Relaxed point defects in C (R-3m)

Each is one defect in a periodic cell, named by the atoms that it adds and removes. Nearby atoms may have rearranged, and its site needn't be the most stable one. Unless it was free, the lattice is the bulk crystal's, which may come from another functional.

Zn in place of one C atom (C59Zn, charge -2), relaxed in r2SCAN+rVV10:
60
Lattice="-4.5752 -7.9244 0 -9.1504 0 0 -4.5752 -2.6415 -8.1698" pbc="T T T"
C -10.62 -5.432 -7.17
C -7.715 -5.336 -7.152
C -9.804 -6.591 -7.149
C -8.38 -6.552 -7.142
C -9.904 -4.113 -7.136
C -8.496 -4.126 -7.129
C -11.957 -5.484 -6.647
C -10.577 -3.011 -6.506
C -10.165 -7.762 -6.384
C -6.511 -5.151 -6.411
C -7.765 -3.16 -6.375
C -7.895 -7.654 -6.346
Zn -12.411 -3.647 -6.19
C -8.984 -8.479 -5.937
C -6.552 -3.804 -5.873
C -12.25 -6.592 -5.841
C -11.363 -7.679 -5.712
C -9.842 -2.189 -5.656
C -6.733 -7.421 -5.598
C -6.085 -6.19 -5.6
C -8.43 -2.245 -5.599
C -8.952 -9.222 -4.63
C -12.991 -6.49 -4.557
C -6.094 -3.538 -4.636
C -11.515 -8.29 -4.392
C -3.656 -2.804 -4.4
C -6.521 -8.112 -4.305
C -5.27 -5.987 -4.32
C -7.854 -1.689 -4.336
C -10.341 -1.582 -4.344
C -10.278 -9.023 -3.8
C -5.355 -4.534 -3.78
C -6.597 -2.437 -3.769
C -7.782 -8.789 -3.699
C -11.611 -2.222 -3.686
C -12.213 -7.175 -3.618
C -3.999 -3.943 -3.627
C -9.089 -1.676 -3.494
C -5.977 -7.013 -3.444
C -9.801 -8.348 -2.551
C -12.185 -4.219 -2.591
C -8.404 -8.284 -2.492
C -6.109 -4.353 -2.474
C -11.378 -3.055 -2.522
C -6.796 -3.137 -2.479
C -11.768 -6.773 -2.352
C -9.092 -2.233 -2.256
C -6.494 -6.755 -2.214
C -11.745 -5.396 -1.899
C -10.555 -7.412 -1.832
C -7.702 -7.408 -1.688
C -6.532 -5.398 -1.684
C -7.937 -2.954 -1.722
C -10.261 -2.929 -1.743
C -10.574 -5.24 -1.056
C -9.854 -6.479 -1.01
C -9.853 -4.045 -0.982
C -8.447 -6.481 -0.925
C -7.711 -5.24 -0.899
C -8.408 -4.035 -0.921

Zn in place of one C atom (C59Zn, atomic moments summing to 1.2 μB), loosely relaxed in r2SCAN+rVV10:
60
Lattice="-4.5752 -7.9244 0 -9.1504 0 0 -4.5752 -2.6415 -8.1698" pbc="T T T"
C -9.894 -6.486 -7.249
C -8.442 -6.49 -7.234
C -10.594 -5.268 -7.233
C -7.75 -5.277 -7.228
C -9.875 -4.015 -7.237
C -8.479 -4.025 -7.228
C -10.352 -7.577 -6.45
C -7.99 -7.589 -6.448
C -11.763 -5.123 -6.438
C -6.601 -5.139 -6.402
C -10.588 -3.076 -6.434
C -7.785 -3.103 -6.402
C -9.171 -8.293 -5.943
C -11.776 -3.755 -5.907
C -6.639 -3.791 -5.84
C -11.497 -7.427 -5.693
C -6.848 -7.447 -5.672
C -12.199 -6.199 -5.683
C -6.144 -6.231 -5.668
C -9.89 -2.155 -5.665
C -8.479 -2.172 -5.649
C -9.171 -8.857 -4.717
C -12.242 -3.486 -4.668
C -6.151 -3.532 -4.585
C -11.698 -8.162 -4.411
C -6.645 -8.169 -4.373
C -12.923 -6.028 -4.391
C -5.395 -6.026 -4.396
C -10.417 -1.614 -4.369
C -7.931 -1.631 -4.371
C -5.32 -4.554 -4.019
C -10.406 -8.906 -3.875
C -7.936 -8.934 -3.844
C -12.948 -4.525 -3.84
C -11.702 -2.376 -3.813
C -6.639 -2.34 -3.775
C -12.239 -7.053 -3.551
C -6.066 -7.069 -3.49
C -9.17 -1.706 -3.524
C -9.883 -8.37 -2.589
C -8.481 -8.385 -2.571
C -12.292 -4.319 -2.464
C -11.499 -3.123 -2.516
C -6.714 -2.838 -2.364
C -9.147 -2.363 -2.353
C -11.79 -6.798 -2.304
C -6.521 -6.854 -2.2
C -10.595 -7.491 -1.797
C -7.777 -7.513 -1.773
C -11.761 -5.432 -1.772
C -10.311 -3.044 -1.821
C -7.935 -2.977 -1.781
Zn -5.304 -4.065 -1.711
C -6.395 -5.641 -1.45
C -9.879 -6.572 -0.991
C -8.49 -6.58 -0.986
C -10.583 -5.314 -0.992
C -9.826 -4.13 -1.024
C -8.38 -4.119 -0.958
C -7.687 -5.369 -0.895

Zn in place of one C atom (C59Zn, charge +2), loosely relaxed in r2SCAN+rVV10:
60
Lattice="-4.5752 -7.9244 0 -9.1504 0 0 -4.5752 -2.6415 -8.1698" pbc="T T T"
C -9.898 -6.492 -7.261
C -8.445 -6.489 -7.245
C -10.593 -5.264 -7.233
C -7.754 -5.276 -7.238
C -9.874 -4.015 -7.232
C -8.478 -4.025 -7.233
C -10.352 -7.588 -6.458
C -7.993 -7.589 -6.446
C -11.766 -5.129 -6.433
C -6.609 -5.145 -6.399
C -10.582 -3.081 -6.41
C -7.779 -3.118 -6.386
C -9.166 -8.294 -5.948
C -11.777 -3.768 -5.897
C -6.673 -3.838 -5.793
C -6.839 -7.462 -5.682
C -11.489 -7.436 -5.688
C -12.195 -6.203 -5.673
C -6.145 -6.242 -5.671
C -9.882 -2.16 -5.651
C -8.464 -2.192 -5.624
C -9.157 -8.85 -4.709
C -12.249 -3.492 -4.659
C -6.155 -3.569 -4.529
C -11.685 -8.161 -4.397
C -6.635 -8.176 -4.382
C -12.908 -6.028 -4.375
C -5.394 -6.038 -4.409
C -10.415 -1.628 -4.363
C -7.918 -1.632 -4.353
C -5.334 -4.587 -3.978
C -10.387 -8.898 -3.87
C -7.92 -8.926 -3.84
C -12.943 -4.536 -3.806
C -11.705 -2.377 -3.805
C -6.62 -2.331 -3.763
C -12.225 -7.054 -3.537
C -6.079 -7.064 -3.512
C -9.165 -1.705 -3.523
C -9.862 -8.362 -2.579
C -8.459 -8.388 -2.562
C -12.225 -4.333 -2.477
C -11.487 -3.113 -2.509
C -11.765 -6.798 -2.287
C -6.702 -2.787 -2.342
C -9.144 -2.328 -2.326
C -6.499 -6.848 -2.223
C -10.568 -7.48 -1.778
C -7.743 -7.509 -1.778
C -11.73 -5.434 -1.753
C -10.295 -3.024 -1.804
Zn -5.28 -3.989 -1.652
C -7.929 -2.913 -1.749
C -6.386 -5.583 -1.555
C -9.839 -6.559 -0.976
C -8.445 -6.558 -0.998
C -10.539 -5.306 -0.978
C -7.663 -5.336 -0.955
C -9.804 -4.109 -1.012
C -8.354 -4.084 -0.979

Zn in place of one C atom (C59Zn, charge -1, atomic moments summing to 0.6 μB), loosely relaxed in r2SCAN+rVV10:
60
Lattice="-4.5752 -7.9244 0 -9.1504 0 0 -4.5752 -2.6415 -8.1698" pbc="T T T"
C -9.8 -6.597 -7.17
C -8.375 -6.564 -7.157
C -10.603 -5.435 -7.176
C -7.717 -5.345 -7.163
C -9.899 -4.118 -7.145
C -8.489 -4.13 -7.143
C -11.947 -5.483 -6.642
C -10.573 -3.015 -6.515
C -10.167 -7.755 -6.39
C -7.882 -7.655 -6.353
C -6.533 -5.161 -6.388
C -7.76 -3.162 -6.393
Zn -12.404 -3.648 -6.199
C -8.985 -8.449 -5.903
C -6.551 -3.804 -5.878
C -12.238 -6.568 -5.822
C -11.338 -7.661 -5.683
C -9.834 -2.193 -5.67
C -6.736 -7.42 -5.586
C -6.077 -6.195 -5.591
C -8.42 -2.246 -5.61
C -8.947 -9.227 -4.611
C -12.996 -6.481 -4.554
C -6.105 -3.55 -4.631
C -11.516 -8.291 -4.378
C -3.647 -2.794 -4.417
C -10.343 -1.585 -4.362
C -6.517 -8.115 -4.298
C -5.275 -5.992 -4.308
C -7.854 -1.688 -4.34
C -10.28 -9.03 -3.793
C -5.357 -4.541 -3.776
C -6.6 -2.437 -3.77
C -7.776 -8.787 -3.684
C -11.605 -2.221 -3.693
C -12.211 -7.171 -3.617
C -4.004 -3.935 -3.635
C -9.094 -1.676 -3.504
C -5.99 -7.012 -3.432
C -12.19 -4.219 -2.602
C -9.808 -8.357 -2.54
C -8.41 -8.294 -2.478
C -6.115 -4.353 -2.474
C -11.378 -3.057 -2.533
C -6.806 -3.138 -2.482
C -11.766 -6.773 -2.356
C -9.095 -2.236 -2.269
C -6.504 -6.753 -2.202
C -11.744 -5.392 -1.908
C -10.557 -7.412 -1.827
C -7.708 -7.415 -1.68
C -6.534 -5.393 -1.68
C -7.943 -2.952 -1.721
C -10.268 -2.925 -1.749
C -10.577 -5.238 -1.062
C -9.856 -6.479 -1.007
C -9.858 -4.041 -0.985
C -8.45 -6.482 -0.921
C -7.715 -5.24 -0.897
C -8.414 -4.035 -0.924

Zn in place of one C atom (C59Zn, charge +1, atomic moments summing to 0.6 μB), loosely relaxed in r2SCAN+rVV10:
60
Lattice="-4.5752 -7.9244 0 -9.1504 0 0 -4.5752 -2.6415 -8.1698" pbc="T T T"
C -9.891 -6.486 -7.249
C -8.438 -6.489 -7.235
C -10.591 -5.267 -7.232
C -7.749 -5.273 -7.22
C -9.873 -4.013 -7.234
C -8.475 -4.023 -7.222
C -10.349 -7.579 -6.449
C -7.987 -7.589 -6.448
C -11.762 -5.123 -6.437
C -6.6 -5.134 -6.391
C -10.587 -3.075 -6.432
C -7.78 -3.101 -6.393
C -9.167 -8.29 -5.941
C -11.777 -3.756 -5.907
C -6.635 -3.791 -5.828
C -11.494 -7.427 -5.691
C -6.846 -7.445 -5.67
C -12.201 -6.2 -5.682
C -6.148 -6.225 -5.655
C -9.89 -2.153 -5.662
C -8.475 -2.17 -5.644
C -9.166 -8.851 -4.711
C -12.241 -3.488 -4.667
C -6.148 -3.531 -4.569
C -11.689 -8.156 -4.406
C -6.646 -8.167 -4.372
C -12.917 -6.027 -4.385
C -5.4 -6.026 -4.381
C -10.413 -1.615 -4.367
C -7.926 -1.625 -4.368
C -5.326 -4.554 -3.975
C -10.398 -8.897 -3.869
C -7.93 -8.932 -3.84
C -12.935 -4.53 -3.833
C -11.698 -2.374 -3.813
C -6.633 -2.331 -3.777
C -12.229 -7.05 -3.545
C -6.077 -7.064 -3.49
C -9.164 -1.701 -3.523
C -9.872 -8.37 -2.578
C -8.47 -8.391 -2.56
C -12.244 -4.329 -2.482
C -11.491 -3.116 -2.516
C -6.706 -2.828 -2.367
C -11.78 -6.8 -2.295
C -9.143 -2.34 -2.337
C -6.505 -6.87 -2.196
C -10.585 -7.488 -1.787
C -7.761 -7.523 -1.759
C -11.748 -5.434 -1.765
C -10.3 -3.031 -1.815
C -7.929 -2.952 -1.773
Zn -5.293 -4.048 -1.712
C -6.396 -5.622 -1.487
C -9.862 -6.567 -0.985
C -8.47 -6.577 -0.983
C -10.559 -5.311 -0.992
C -9.815 -4.121 -1.026
C -8.365 -4.105 -0.977
C -7.678 -5.36 -0.913
